Relaxed structures: Fd-3m ZrW2(111) on Fd-3m HfW2(111)

1 cell of ZrW2(111) on 1 of HfW2(111), with [01-1] along [10-1]; the film is strained by −0.6% and −0.6% in the plane and +0.5% along its normal. The learned potential PET-MAD placed the film on the substrate, for up to three pairs of terminations. DFT then relaxed up to 6 Å on each side of the interface, with the rest of the substrate held and the rest of the film rigid, and the same atoms of each slab alone.

The slab of Fd-3m HfW2(111) alone (6 Hf and 12 W atoms), relaxed in r2SCAN+rVV10:
18
Lattice="5.3444 0 0 -2.6722 4.6284 0 0 0 25.6" pbc="T T F"
W 1.317 0.75 7.214
W 4.035 0.751 7.217
W 2.672 3.108 7.216
Hf 0.002 3.085 8.696
W 2.674 1.541 9.323
Hf -2.671 4.627 9.826
W -1.334 2.314 11.493
W 1.336 2.314 11.494
W 0 4.626 11.492
Hf 0 0 13.134
W 0 3.086 13.682
Hf 2.672 1.543 14.22
W -0.001 1.543 15.854
W -1.335 3.856 15.856
W 1.335 3.858 15.854
Hf 2.668 1.545 17.411
W 5.342 0.002 17.986
Hf -0.007 3.09 18.427

The strained slab of Fd-3m ZrW2(111) alone (12 W and 6 Zr atoms), relaxed in r2SCAN+rVV10:
18
Lattice="5.3444 0 0 -2.6722 4.6284 0 0 0 25.6" pbc="T T F"
W 1.296 0.754 7.112
W 2.666 3.126 7.113
W 4.019 0.761 7.151
Zr -0.016 3.092 8.611
W 2.646 1.555 9.251
Zr 5.334 0.004 9.782
W 2.656 0.004 11.448
W 1.315 2.324 11.447
W 3.995 2.323 11.447
Zr 5.327 0.007 13.109
W -0.016 3.094 13.67
Zr 2.657 1.552 14.212
W -0.014 1.558 15.88
W -1.345 3.866 15.878
W 1.317 3.867 15.877
Zr 2.662 1.56 17.482
W 5.332 0.011 17.976
Zr -0.015 3.102 18.471

The interface (6 Hf, 24 W and 6 Zr atoms), relaxed in r2SCAN+rVV10:
36
Lattice="5.3444 0 0 -2.6722 4.6284 0 0 0 38.4" pbc="T T F"
Hf 2.679 1.549 6.981
W 0.011 0.003 7.395
Hf 0.012 3.09 7.902
W 1.34 0.771 9.513
W 4.013 0.772 9.517
W 2.677 3.085 9.516
Hf 0.003 3.086 11.153
W 2.674 1.542 11.69
Hf 0 0 12.245
W 2.671 0 13.878
W 1.339 2.312 13.877
W 4.008 2.314 13.879
Hf 5.343 0 15.517
W -0.002 3.085 16.065
Hf 2.671 1.543 16.607
W -0.006 1.541 18.246
W -1.344 3.86 18.248
W 1.334 3.86 18.247
Zr 2.664 1.545 19.902
W 5.338 0.002 20.459
Zr -0.006 3.087 21.008
W 1.327 0.773 22.666
W 4 0.773 22.667
W 2.664 3.088 22.666
Zr -0.009 3.088 24.325
W 2.666 1.544 24.871
Zr 5.336 0 25.428
W 2.662 0.003 27.089
W 1.336 2.315 27.087
W 4.001 2.318 27.091
Zr 2.667 4.623 28.735
W -0.009 3.081 29.282
Zr 2.667 1.537 29.878
W -0.001 1.536 31.413
W -1.345 3.861 31.411
W 1.337 3.875 31.413

The slab of Fd-3m HfW2(111) alone (6 Hf and 12 W atoms), relaxed in r2SCAN+rVV10:
18
Lattice="5.3444 0 0 -2.6722 4.6284 0 0 0 25.6" pbc="T T F"
Hf 2.679 1.549 7.211
W 0.011 0.003 7.625
Hf 0.012 3.09 8.131
W 1.34 0.771 9.742
W 4.013 0.772 9.746
W 2.677 3.085 9.746
Hf 0.003 3.086 11.383
W 2.674 1.542 11.92
Hf 0 0 12.474
W 2.673 0.003 14.116
W 1.341 2.311 14.117
W 4.006 2.313 14.116
Hf 5.34 0.003 15.758
W 0.009 3.08 16.295
Hf 2.674 1.542 16.907
W -0.006 1.504 18.402
W -1.372 3.878 18.37
W 1.367 3.881 18.402

The strained slab of Fd-3m ZrW2(111) alone (12 W and 6 Zr atoms), relaxed in r2SCAN+rVV10:
18
Lattice="5.3444 0 0 -2.6722 4.6284 0 0 0 25.6" pbc="T T F"
Zr 2.662 1.545 7.101
W 5.332 0.005 7.601
Zr -0.011 3.087 8.155
W 1.321 0.777 9.738
W 3.989 0.778 9.738
W 2.656 3.088 9.739
Zr -0.017 3.09 11.389
W 2.658 1.546 11.931
Zr 5.328 0.003 12.487
W 2.654 0.006 14.148
W 1.327 2.317 14.146
W 3.992 2.32 14.151
Zr 2.658 4.626 15.794
W -0.018 3.083 16.341
Zr 2.659 1.539 16.938
W -0.009 1.539 18.472
W -1.354 3.863 18.47
W 1.329 3.877 18.472

The interface (6 Hf, 24 W and 6 Zr atoms), relaxed in r2SCAN+rVV10:
36
Lattice="5.3444 0 0 -2.6722 4.6284 0 0 0 38.4" pbc="T T F"
W 0.007 0.009 6.77
Hf 0.01 3.093 7.289
W 1.349 0.777 8.76
W 4.006 0.778 8.762
W 2.678 3.077 8.763
Hf 0.003 3.084 10.424
W 2.676 1.542 10.967
Hf -2.67 4.627 11.493
W 2.672 0 13.148
W -1.336 2.314 13.148
W 1.336 2.314 13.148
Hf 2.672 4.622 14.788
W 0.012 3.085 15.318
Hf 2.668 1.53 15.835
W 0.065 1.497 17.535
W -1.333 3.922 17.531
W 1.334 3.832 17.573
Hf 3.001 1.699 18.88
W 0.6 1.899 20.221
W -0.68 4.11 20.228
W 2.004 4.198 20.187
Zr 3.34 1.871 21.934
W 0.65 0.318 22.469
Zr 0.665 3.409 22.992
W 2 1.089 24.667
W 4.669 1.093 24.661
W 3.337 3.404 24.66
Zr 0.663 3.405 26.314
W 3.337 1.863 26.874
Zr 0.665 0.321 27.417
W 3.338 0.328 29.085
W -0.674 2.636 29.082
W 2.008 2.635 29.082
Zr 0.67 0.33 30.686
W 0.668 3.408 31.18
Zr 3.338 1.871 31.676

The slab of Fd-3m HfW2(111) alone (6 Hf and 12 W atoms), relaxed in r2SCAN+rVV10:
18
Lattice="5.3444 0 0 -2.6722 4.6284 0 0 0 25.6" pbc="T T F"
W 0.007 0.009 6.757
Hf 0.01 3.093 7.276
W 1.349 0.777 8.747
W 4.006 0.778 8.749
W 2.678 3.077 8.75
Hf 0.003 3.084 10.411
W 2.676 1.542 10.954
Hf -2.67 4.627 11.48
W 2.672 0 13.135
W -1.336 2.314 13.135
W 1.336 2.314 13.135
Hf -2.671 4.627 14.769
W 0.005 3.083 15.317
Hf 2.672 1.543 15.843
W 0 1.518 17.49
W -1.363 3.872 17.504
W 1.358 3.869 17.491
Hf 2.656 1.552 18.863
